Relaxed structures from a DFT study of a neutral C atom on Si's site in Br-covered Si(001)-2×1

They can include metastable forms and reference structures, such as a clean host or a free molecule. Learned potentials proposed many of the starting structures, and made any amorphous part.

A slab (Br16CH32Si223), relaxed in r2SCAN+rVV10 with the first 64 atoms held:
272
Lattice="15.3748 0 0 0 15.3748 0 0 0 32.5" pbc="T T F"
H 1.133 1.922 6
H 2.711 1.922 6
H 4.977 1.922 6
H 6.554 1.922 6
H 8.82 1.922 6
H 10.398 1.922 6
H 12.664 1.922 6
H 14.242 1.922 6
H 1.133 5.766 6
H 2.711 5.766 6
H 4.977 5.766 6
H 6.554 5.766 6
H 8.82 5.766 6
H 10.398 5.766 6
H 12.664 5.766 6
H 14.242 5.766 6
H 1.133 9.609 6
H 2.711 9.609 6
H 4.977 9.609 6
H 6.554 9.609 6
H 8.82 9.609 6
H 10.398 9.609 6
H 12.664 9.609 6
H 14.242 9.609 6
H 1.133 13.453 6
H 2.711 13.453 6
H 4.977 13.453 6
H 6.554 13.453 6
H 8.82 13.453 6
H 10.398 13.453 6
H 12.664 13.453 6
H 14.242 13.453 6
Si 0 1.922 6.968
Si 3.844 1.922 6.968
Si 7.687 1.922 6.968
Si 11.531 1.922 6.968
Si 0 5.766 6.968
Si 3.844 5.766 6.968
Si 7.687 5.766 6.968
Si 11.531 5.766 6.968
Si 0 9.609 6.968
Si 3.844 9.609 6.968
Si 7.687 9.609 6.968
Si 11.531 9.609 6.968
Si 0 13.453 6.968
Si 3.844 13.453 6.968
Si 7.687 13.453 6.968
Si 11.531 13.453 6.968
Si 0 0 8.327
Si 3.844 0 8.327
Si 7.687 0 8.327
Si 11.531 0 8.327
Si 0 3.844 8.327
Si 3.844 3.844 8.327
Si 7.687 3.844 8.327
Si 11.531 3.844 8.327
Si 0 7.687 8.327
Si 3.844 7.687 8.327
Si 7.687 7.687 8.327
Si 11.531 7.687 8.327
Si 0 11.531 8.327
Si 3.844 11.531 8.327
Si 7.687 11.531 8.327
Si 11.531 11.531 8.327
Si 5.766 -0.001 9.687
Si 9.609 -0.001 9.682
Si 13.453 -0.001 9.687
Si 1.922 3.843 9.682
Si 5.766 3.843 9.686
Si 9.609 3.843 9.68
Si 13.453 3.844 9.686
Si 1.922 7.688 9.682
Si 5.766 7.688 9.686
Si 9.609 7.688 9.68
Si 13.453 7.688 9.686
Si 1.922 11.535 9.685
Si 5.766 11.532 9.687
Si 9.609 11.532 9.682
Si 13.453 11.532 9.687
Si 1.922 15.371 9.685
Si 1.922 1.919 11.036
Si 5.767 1.921 11.046
Si 9.609 1.921 11.035
Si 13.452 1.921 11.046
Si 1.922 5.766 11.038
Si 5.766 5.766 11.046
Si 9.609 5.766 11.035
Si 13.453 5.766 11.046
Si 1.922 9.612 11.036
Si 5.767 9.61 11.046
Si 9.609 9.61 11.035
Si 13.452 9.61 11.046
Si 5.767 13.453 11.049
Si 9.609 13.453 11.041
Si 13.452 13.453 11.049
Si 1.922 13.453 11.053
Si 0.005 1.92 12.398
Si 3.839 1.92 12.398
Si 7.695 1.921 12.399
Si 11.524 1.922 12.399
Si 0.004 5.765 12.4
Si 3.84 5.766 12.4
Si 7.694 5.765 12.398
Si 11.525 5.766 12.398
Si 0.005 9.611 12.398
Si 3.839 9.611 12.398
Si 7.695 9.609 12.399
Si 11.524 9.61 12.399
Si 3.847 13.453 12.413
Si 7.693 13.453 12.406
Si 11.525 13.453 12.405
Si 15.372 13.453 12.413
Si -0.001 0.006 13.768
Si 3.845 0.007 13.768
Si 7.698 0.003 13.762
Si 11.521 0.004 13.762
Si 0.008 3.84 13.755
Si 3.837 3.841 13.755
Si 7.698 3.843 13.756
Si 11.52 3.844 13.756
Si 0.008 7.69 13.755
Si 3.837 7.691 13.755
Si 7.698 7.687 13.756
Si 11.52 7.688 13.756
Si -0.001 11.524 13.768
Si 3.845 11.525 13.768
Si 7.698 11.527 13.762
Si 11.52 11.528 13.762
Si 1.922 0.001 15.13
Si 5.778 0.014 15.115
Si 9.609 0.003 15.141
Si 13.441 0.014 15.115
Si 1.922 3.842 15.128
Si 5.768 3.842 15.094
Si 9.609 3.845 15.136
Si 13.451 3.842 15.094
Si 1.922 7.69 15.128
Si 5.768 7.689 15.094
Si 9.609 7.686 15.136
Si 13.451 7.689 15.094
Si 1.922 11.531 15.13
Si 5.778 11.517 15.115
Si 9.609 11.528 15.141
Si 13.441 11.517 15.115
Si 5.762 5.766 16.435
Si 13.457 5.766 16.435
Si 5.771 13.453 16.447
Si 13.448 13.453 16.446
Si 1.922 1.92 16.494
Si 5.788 1.942 16.475
Si 9.61 1.927 16.508
Si 13.431 1.942 16.475
Si 1.922 5.766 16.489
Si 9.609 5.766 16.503
Si 1.922 9.611 16.494
Si 5.788 9.589 16.475
Si 9.609 9.604 16.508
Si 13.431 9.589 16.475
Si 1.922 13.453 16.493
Si 9.61 13.453 16.502
Si 3.872 1.922 17.827
Si 15.348 1.923 17.827
Si 3.87 5.765 17.819
Si 7.648 5.766 17.822
Si 11.571 5.765 17.822
Si 15.349 5.766 17.819
Si 3.872 9.608 17.827
Si 15.348 9.609 17.827
Si 3.873 13.453 17.822
Si 7.661 13.453 17.834
Si 11.558 13.453 17.834
Si 15.347 13.453 17.822
Si 7.689 1.954 17.874
Si 11.53 1.954 17.874
Si 7.689 9.577 17.874
Si 11.53 9.577 17.874
Si 7.645 0.005 19.19
Si 11.574 0.004 19.19
Si 3.88 3.846 19.177
Si 15.339 3.846 19.177
Si 7.687 3.897 19.241
Si 11.532 3.896 19.241
Si 7.687 7.635 19.241
Si 11.532 7.635 19.241
Si 3.88 7.685 19.177
Si 15.339 7.685 19.177
Si 3.886 11.533 19.181
Si 7.645 11.527 19.19
Si 11.574 11.527 19.19
Si 15.333 11.534 19.18
Si 3.887 15.372 19.181
Si 15.333 15.372 19.18
Si 9.61 0.04 20.449
Si 1.922 11.533 20.447
Si 9.61 11.491 20.449
Si 1.922 15.373 20.447
Si 1.922 3.849 20.454
Si 1.922 7.682 20.454
Si 5.759 3.846 20.609
Si 13.46 3.846 20.609
Si 9.61 4.13 20.61
Si 9.61 7.401 20.61
Si 5.759 7.685 20.609
Si 13.46 7.685 20.609
Si 5.76 11.533 20.628
Si 13.459 11.534 20.628
Si 5.76 15.373 20.628
Si 13.459 15.372 20.628
Si 9.61 2.023 21.744
C 9.61 5.766 21.721
Si 9.61 9.508 21.744
Si 1.922 1.921 21.772
Si 1.922 5.766 21.793
Si 1.922 9.61 21.772
Si 1.922 13.453 21.775
Si 9.61 13.453 21.775
Si 5.755 1.925 22.006
Si 13.464 1.925 22.005
Si 5.846 5.765 21.979
Si 13.374 5.766 21.978
Si 5.755 9.606 22.006
Si 13.464 9.606 22.005
Si 5.765 13.453 22.025
Si 13.454 13.453 22.025
Si 8.05 5.766 22.966
Si 11.169 5.765 22.966
Si 7.779 1.911 23.22
Si 11.441 1.911 23.221
Si 7.779 9.621 23.221
Si 11.441 9.62 23.22
Si 0.098 1.923 23.261
Si 3.746 1.923 23.261
Si 0.04 5.766 23.261
Si 3.804 5.765 23.26
Si 0.098 9.608 23.261
Si 3.746 9.608 23.261
Si 0.097 13.453 23.264
Si 3.747 13.453 23.264
Si 7.784 13.453 23.266
Si 11.436 13.453 23.267
Si 8.42 3.854 24.333
Si 10.799 3.854 24.333
Si 8.42 7.677 24.333
Si 10.799 7.677 24.333
Si 0.716 0.001 24.473
Si 3.129 0.001 24.473
Si 8.405 0.009 24.458
Si 10.815 0.009 24.458
Si 0.711 3.854 24.462
Si 3.132 3.854 24.461
Si 0.711 7.677 24.462
Si 3.132 7.677 24.461
Si 0.716 11.53 24.473
Si 3.129 11.53 24.472
Si 8.405 11.522 24.458
Si 10.815 11.522 24.458
Br 7.612 3.963 26.394
Br 11.607 3.964 26.394
Br 7.613 7.568 26.394
Br 11.607 7.568 26.394
Br 3.862 -0.001 26.569
Br 7.67 0.043 26.555
Br 11.549 0.043 26.555
Br 15.358 -0.001 26.57
Br 0.003 3.836 26.567
Br 3.841 3.836 26.565
Br 0.004 7.695 26.567
Br 3.841 7.695 26.565
Br 3.862 11.533 26.569
Br 7.67 11.488 26.555
Br 11.549 11.488 26.555
Br 15.358 11.532 26.57

A slab (Br16CH32Si223), relaxed in r2SCAN+rVV10 with the first 64 atoms held:
272
Lattice="15.3748 0 0 0 15.3748 0 0 0 32.5" pbc="T T F"
H 1.133 1.922 6
H 2.711 1.922 6
H 4.977 1.922 6
H 6.554 1.922 6
H 8.82 1.922 6
H 10.398 1.922 6
H 12.664 1.922 6
H 14.242 1.922 6
H 1.133 5.766 6
H 2.711 5.766 6
H 4.977 5.766 6
H 6.554 5.766 6
H 8.82 5.766 6
H 10.398 5.766 6
H 12.664 5.766 6
H 14.242 5.766 6
H 1.133 9.609 6
H 2.711 9.609 6
H 4.977 9.609 6
H 6.554 9.609 6
H 8.82 9.609 6
H 10.398 9.609 6
H 12.664 9.609 6
H 14.242 9.609 6
H 1.133 13.453 6
H 2.711 13.453 6
H 4.977 13.453 6
H 6.554 13.453 6
H 8.82 13.453 6
H 10.398 13.453 6
H 12.664 13.453 6
H 14.242 13.453 6
Si 0 1.922 6.968
Si 3.844 1.922 6.968
Si 7.687 1.922 6.968
Si 11.531 1.922 6.968
Si 0 5.766 6.968
Si 3.844 5.766 6.968
Si 7.687 5.766 6.968
Si 11.531 5.766 6.968
Si 0 9.609 6.968
Si 3.844 9.609 6.968
Si 7.687 9.609 6.968
Si 11.531 9.609 6.968
Si 0 13.453 6.968
Si 3.844 13.453 6.968
Si 7.687 13.453 6.968
Si 11.531 13.453 6.968
Si 0 0 8.327
Si 3.844 0 8.327
Si 7.687 0 8.327
Si 11.531 0 8.327
Si 0 3.844 8.327
Si 3.844 3.844 8.327
Si 7.687 3.844 8.327
Si 11.531 3.844 8.327
Si 0 7.687 8.327
Si 3.844 7.687 8.327
Si 7.687 7.687 8.327
Si 11.531 7.687 8.327
Si 0 11.531 8.327
Si 3.844 11.531 8.327
Si 7.687 11.531 8.327
Si 11.531 11.531 8.327
Si 1.921 0 9.681
Si 5.766 0 9.688
Si 9.61 0 9.681
Si 13.453 0 9.697
Si 1.922 3.845 9.68
Si 5.766 3.844 9.686
Si 9.609 3.845 9.68
Si 13.453 3.845 9.688
Si 1.922 7.687 9.679
Si 5.766 7.687 9.686
Si 9.609 7.687 9.679
Si 13.453 7.687 9.689
Si 1.922 11.53 9.68
Si 5.766 11.531 9.686
Si 9.609 11.53 9.68
Si 13.453 11.53 9.688
Si 1.92 1.924 11.035
Si 5.766 1.924 11.047
Si 9.611 1.924 11.035
Si 1.922 5.766 11.035
Si 5.766 5.766 11.046
Si 9.609 5.766 11.035
Si 1.922 9.608 11.035
Si 5.766 9.609 11.046
Si 9.609 9.608 11.035
Si 1.92 13.451 11.035
Si 5.766 13.451 11.047
Si 9.611 13.451 11.035
Si 13.453 1.93 11.058
Si 13.453 5.766 11.051
Si 13.453 9.609 11.051
Si 13.453 13.445 11.058
Si 0.012 1.931 12.409
Si 3.835 1.925 12.397
Si 7.696 1.925 12.397
Si 11.519 1.932 12.409
Si 0.01 5.767 12.402
Si 3.837 5.767 12.397
Si 7.694 5.767 12.397
Si 11.521 5.768 12.402
Si 0.01 9.607 12.402
Si 3.837 9.608 12.397
Si 7.694 9.608 12.397
Si 11.522 9.608 12.402
Si 0.012 13.443 12.409
Si 7.696 13.45 12.397
Si 11.519 13.444 12.409
Si 3.835 13.45 12.397
Si 3.832 0 13.749
Si 7.7 0 13.749
Si 0.011 0 13.753
Si 11.52 0 13.753
Si 3.832 3.847 13.757
Si 7.699 3.847 13.757
Si 0.023 3.856 13.774
Si 11.508 3.857 13.774
Si 0.015 7.687 13.762
Si 3.835 7.688 13.757
Si 7.696 7.687 13.757
Si 11.516 7.688 13.762
Si 0.023 11.518 13.774
Si 3.832 11.528 13.757
Si 7.699 11.527 13.757
Si 11.508 11.518 13.774
Si 1.921 0 15.129
Si 5.766 0 15.08
Si 9.61 0 15.129
Si 13.453 0 15.088
Si 5.766 3.846 15.086
Si 13.453 3.849 15.094
Si 1.929 7.687 15.143
Si 5.766 7.687 15.094
Si 9.602 7.687 15.143
Si 13.453 7.687 15.09
Si 5.766 11.529 15.086
Si 13.453 11.526 15.094
Si 1.941 3.866 15.163
Si 9.59 3.866 15.163
Si 1.941 11.509 15.163
Si 9.591 11.509 15.163
Si 5.766 1.921 16.426
Si 13.453 1.923 16.435
Si 5.766 5.763 16.439
Si 13.453 5.77 16.442
Si 5.766 9.612 16.439
Si 13.453 9.605 16.442
Si 5.766 13.454 16.426
Si 13.453 13.452 16.435
Si 1.921 1.922 16.497
Si 9.61 1.922 16.497
Si 1.956 5.797 16.546
Si 9.575 5.797 16.546
Si 1.956 9.578 16.546
Si 9.575 9.578 16.546
Si 1.921 13.453 16.497
Si 9.61 13.453 16.497
Si 3.877 1.921 17.813
Si 7.654 1.921 17.813
Si 11.564 1.921 17.824
Si 15.341 1.921 17.823
Si 11.557 5.769 17.827
Si 15.348 5.769 17.826
Si 11.558 9.606 17.827
Si 15.348 9.606 17.826
Si 3.877 13.454 17.813
Si 7.654 13.454 17.813
Si 11.565 13.454 17.824
Si 15.341 13.454 17.823
Si 3.93 5.813 17.889
Si 7.602 5.813 17.889
Si 3.93 9.562 17.889
Si 7.601 9.562 17.889
Si 3.891 0 19.166
Si 7.64 0 19.166
Si 11.583 0 19.183
Si 15.322 0 19.182
Si 3.895 3.843 19.165
Si 7.637 3.843 19.165
Si 11.575 3.843 19.179
Si 15.33 3.843 19.179
Si 11.536 7.687 19.179
Si 15.37 7.687 19.178
Si 3.895 11.531 19.165
Si 7.637 11.531 19.165
Si 11.576 11.532 19.18
Si 15.33 11.532 19.179
Si 4.152 7.687 19.362
Si 7.38 7.687 19.362
Si 1.924 0 20.426
Si 9.607 0 20.427
Si 1.928 3.847 20.431
Si 9.602 3.847 20.432
Si 2.012 7.687 20.421
Si 9.519 7.688 20.422
Si 1.928 11.528 20.431
Si 9.603 11.528 20.432
Si 5.766 0 20.607
Si 13.453 0 20.645
Si 13.453 3.842 20.627
Si 5.766 3.927 20.6
C 5.766 7.687 20.581
Si 13.453 7.687 20.621
Si 5.766 11.447 20.6
Si 13.453 11.533 20.627
Si 1.916 5.777 21.745
Si 9.615 5.777 21.746
Si 1.916 9.598 21.745
Si 9.615 9.598 21.746
Si 1.927 1.92 21.75
Si 9.602 1.92 21.752
Si 5.766 6.047 21.769
Si 5.766 9.328 21.769
Si 1.927 13.455 21.75
Si 9.602 13.455 21.752
Si 13.453 1.93 22.034
Si 5.766 1.96 21.989
Si 13.453 5.767 22.012
Si 13.453 9.608 22.012
Si 5.766 13.415 21.99
Si 13.453 13.445 22.034
Si 3.799 5.831 23.147
Si 7.733 5.83 23.149
Si 3.798 9.544 23.147
Si 7.733 9.544 23.149
Si 3.761 1.92 23.229
Si 7.77 1.92 23.232
Si 0.099 5.775 23.24
Si 11.432 5.774 23.239
Si 0.099 9.6 23.24
Si 11.432 9.6 23.24
Si 3.76 13.455 23.229
Si 7.77 13.454 23.232
Si 0.116 1.928 23.255
Si 11.415 1.929 23.254
Si 0.116 13.447 23.255
Si 11.415 13.446 23.255
Si 0.771 3.866 24.43
Si 3.199 3.888 24.377
Si 8.333 3.888 24.382
Si 10.762 3.866 24.431
Si 3.128 7.687 24.42
Si 8.403 7.687 24.421
Si 0.77 11.509 24.43
Si 3.199 11.487 24.377
Si 8.332 11.486 24.382
Si 10.761 11.509 24.431
Si 0.732 0 24.46
Si 3.146 0 24.455
Si 8.386 0 24.457
Si 10.8 0 24.46
Si 0.722 7.688 24.452
Si 10.811 7.687 24.452
Br 0.061 3.855 26.537
Br 3.91 3.884 26.481
Br 7.626 3.886 26.488
Br 11.475 3.855 26.536
Br 3.881 7.688 26.509
Br 7.652 7.686 26.511
Br 11.54 7.687 26.549
Br 15.367 7.687 26.549
Br 0.06 11.52 26.536
Br 3.909 11.493 26.481
Br 7.625 11.487 26.487
Br 11.473 11.52 26.537
Br 3.875 0.001 26.552
Br 7.658 0 26.554
Br 11.538 0 26.554
Br 15.369 0 26.555

A slab (Br16CH32Si223), relaxed in r2SCAN+rVV10 with the first 64 atoms held:
272
Lattice="15.3748 0 0 0 15.3748 0 0 0 32.5" pbc="T T F"
H 1.133 1.922 6
H 2.711 1.922 6
H 4.977 1.922 6
H 6.554 1.922 6
H 8.82 1.922 6
H 10.398 1.922 6
H 12.664 1.922 6
H 14.242 1.922 6
H 1.133 5.766 6
H 2.711 5.766 6
H 4.977 5.766 6
H 6.554 5.766 6
H 8.82 5.766 6
H 10.398 5.766 6
H 12.664 5.766 6
H 14.242 5.766 6
H 1.133 9.609 6
H 2.711 9.609 6
H 4.977 9.609 6
H 6.554 9.609 6
H 8.82 9.609 6
H 10.398 9.609 6
H 12.664 9.609 6
H 14.242 9.609 6
H 1.133 13.453 6
H 2.711 13.453 6
H 4.977 13.453 6
H 6.554 13.453 6
H 8.82 13.453 6
H 10.398 13.453 6
H 12.664 13.453 6
H 14.242 13.453 6
Si 0 1.922 6.968
Si 3.844 1.922 6.968
Si 7.687 1.922 6.968
Si 11.531 1.922 6.968
Si 0 5.766 6.968
Si 3.844 5.766 6.968
Si 7.687 5.766 6.968
Si 11.531 5.766 6.968
Si 0 9.609 6.968
Si 3.844 9.609 6.968
Si 7.687 9.609 6.968
Si 11.531 9.609 6.968
Si 0 13.453 6.968
Si 3.844 13.453 6.968
Si 7.687 13.453 6.968
Si 11.531 13.453 6.968
Si 0 0 8.327
Si 3.844 0 8.327
Si 7.687 0 8.327
Si 11.531 0 8.327
Si 0 3.844 8.327
Si 3.844 3.844 8.327
Si 7.687 3.844 8.327
Si 11.531 3.844 8.327
Si 0 7.687 8.327
Si 3.844 7.687 8.327
Si 7.687 7.687 8.327
Si 11.531 7.687 8.327
Si 0 11.531 8.327
Si 3.844 11.531 8.327
Si 7.687 11.531 8.327
Si 11.531 11.531 8.327
Si 1.922 0 9.692
Si 5.765 0 9.687
Si 9.609 0 9.682
Si 13.454 0 9.687
Si 1.922 3.845 9.682
Si 5.766 3.844 9.686
Si 9.609 3.844 9.68
Si 13.453 3.844 9.686
Si 1.922 7.687 9.683
Si 5.766 7.687 9.685
Si 9.609 7.687 9.68
Si 13.453 7.687 9.685
Si 1.922 11.53 9.682
Si 5.766 11.531 9.686
Si 9.609 11.531 9.68
Si 13.453 11.531 9.686
Si 1.922 1.93 11.048
Si 5.764 1.923 11.046
Si 9.609 1.924 11.037
Si 13.454 1.923 11.046
Si 1.922 5.766 11.039
Si 5.766 5.766 11.045
Si 9.609 5.766 11.034
Si 13.452 5.766 11.045
Si 1.922 9.609 11.039
Si 5.766 9.609 11.045
Si 9.609 9.609 11.034
Si 13.452 9.609 11.045
Si 1.922 13.445 11.048
Si 5.764 13.452 11.046
Si 9.609 13.451 11.037
Si 13.454 13.452 11.046
Si 0 1.931 12.409
Si 3.844 1.932 12.409
Si 7.691 1.924 12.398
Si 11.527 1.924 12.398
Si 0.003 5.767 12.401
Si 3.841 5.768 12.4
Si 7.694 5.767 12.397
Si 11.524 5.767 12.397
Si 0.003 9.607 12.401
Si 3.841 9.608 12.4
Si 7.694 9.608 12.397
Si 11.524 9.608 12.397
Si 0 13.443 12.409
Si 3.844 13.444 12.409
Si 7.691 13.451 12.398
Si 11.527 13.451 12.398
Si 0.009 0 13.755
Si 3.835 0.001 13.755
Si 7.696 0 13.752
Si 11.523 0 13.752
Si 7.696 3.846 13.756
Si 11.523 3.847 13.756
Si 3.848 3.858 13.774
Si 15.371 3.857 13.774
Si 0.006 7.687 13.759
Si 3.838 7.688 13.759
Si 7.699 7.687 13.756
Si 11.519 7.688 13.756
Si 3.848 11.518 13.774
Si 7.696 11.528 13.756
Si 11.523 11.529 13.756
Si 15.371 11.517 13.774
Si 1.922 0 15.13
Si 5.766 0 15.09
Si 9.609 0 15.126
Si 13.453 0 15.09
Si 9.609 3.841 15.126
Si 1.922 3.85 15.133
Si 5.785 3.868 15.122
Si 13.434 3.868 15.122
Si 1.922 7.687 15.13
Si 5.772 7.687 15.098
Si 9.609 7.687 15.136
Si 13.447 7.687 15.098
Si 1.922 11.525 15.133
Si 5.785 11.507 15.122
Si 9.609 11.533 15.126
Si 13.434 11.506 15.122
Si 5.766 1.925 16.438
Si 13.452 1.925 16.438
Si 13.453 13.45 16.438
Si 5.766 13.45 16.438
Si 1.922 1.925 16.492
Si 9.609 1.921 16.491
Si 1.922 5.771 16.498
Si 5.798 5.8 16.487
Si 9.609 5.758 16.494
Si 13.421 5.8 16.487
Si 1.922 9.604 16.498
Si 5.798 9.575 16.487
Si 9.609 9.617 16.494
Si 13.42 9.575 16.487
Si 1.922 13.45 16.492
Si 9.609 13.454 16.491
Si 3.872 1.926 17.821
Si 7.658 1.923 17.818
Si 11.561 1.923 17.818
Si 15.346 1.926 17.821
Si 3.876 5.771 17.827
Si 15.343 5.772 17.827
Si 3.876 9.603 17.827
Si 15.343 9.603 17.827
Si 3.872 13.449 17.821
Si 15.346 13.449 17.821
Si 7.657 13.452 17.818
Si 11.561 13.452 17.818
Si 7.71 5.81 17.885
Si 11.508 5.81 17.885
Si 7.71 9.565 17.885
Si 11.508 9.565 17.885
Si 3.881 0 19.172
Si 7.637 0 19.169
Si 11.581 0 19.169
Si 15.337 0 19.171
Si 3.887 3.847 19.18
Si 7.646 3.847 19.17
Si 11.573 3.847 19.17
Si 15.332 3.847 19.179
Si 3.922 7.687 19.183
Si 15.297 7.688 19.183
Si 3.887 11.528 19.18
Si 7.646 11.528 19.17
Si 11.573 11.528 19.17
Si 15.332 11.528 19.179
Si 7.929 7.687 19.349
Si 11.29 7.687 19.349
Si 1.922 0.001 20.446
Si 9.609 0 20.415
Si 1.921 3.847 20.448
Si 9.609 3.944 20.424
C 9.609 7.687 20.423
Si 9.609 11.431 20.424
Si 1.921 11.528 20.448
Si 1.922 7.687 20.452
Si 5.756 0 20.612
Si 13.462 0 20.612
Si 5.767 3.852 20.619
Si 13.452 3.852 20.618
Si 5.853 7.687 20.608
Si 13.366 7.688 20.608
Si 5.767 11.523 20.619
Si 13.452 11.522 20.618
Si 9.609 6.054 21.55
Si 9.61 9.32 21.55
Si 9.608 1.962 21.729
Si 9.609 13.412 21.73
Si 1.92 1.923 21.773
Si 1.922 5.766 21.78
Si 1.922 9.609 21.78
Si 1.922 13.452 21.771
Si 5.756 1.922 21.999
Si 13.464 1.922 21.998
Si 5.76 5.782 22.002
Si 13.459 5.781 22.002
Si 5.76 9.593 22.002
Si 13.459 9.594 22.003
Si 5.756 13.454 21.999
Si 13.464 13.452 21.999
Si 7.829 5.834 23.127
Si 11.39 5.834 23.126
Si 7.829 9.541 23.126
Si 11.39 9.541 23.127
Si 7.782 1.915 23.213
Si 11.437 1.916 23.209
Si 7.782 13.46 23.213
Si 11.437 13.458 23.211
Si 0.094 1.923 23.262
Si 3.749 1.925 23.258
Si 0.09 5.767 23.266
Si 3.754 5.769 23.264
Si 0.091 9.606 23.264
Si 3.754 9.606 23.264
Si 0.095 13.453 23.26
Si 3.749 13.451 23.258
Si 8.415 3.878 24.324
Si 10.805 3.877 24.323
Si 8.413 11.497 24.323
Si 10.804 11.497 24.324
Si 8.408 0 24.436
Si 10.816 0 24.433
Si 8.406 7.688 24.446
Si 10.814 7.687 24.445
Si 0.714 0.001 24.472
Si 3.13 0 24.465
Si 0.714 3.844 24.477
Si 3.132 3.846 24.475
Si 0.714 7.687 24.474
Si 3.128 7.688 24.474
Si 0.715 11.531 24.471
Si 3.132 11.529 24.473
Br 7.647 3.954 26.407
Br 11.575 3.953 26.405
Br 7.643 11.42 26.405
Br 11.565 11.421 26.41
Br 7.675 -0.001 26.534
Br 11.564 0.001 26.525
Br 7.643 7.686 26.528
Br 11.578 7.686 26.526
Br 0.003 0 26.577
Br 3.867 0.001 26.559
Br 3.848 3.841 26.579
Br 15.372 3.839 26.58
Br 3.851 7.689 26.573
Br 15.371 7.687 26.576
Br 3.846 11.536 26.579
Br 15.367 11.536 26.571
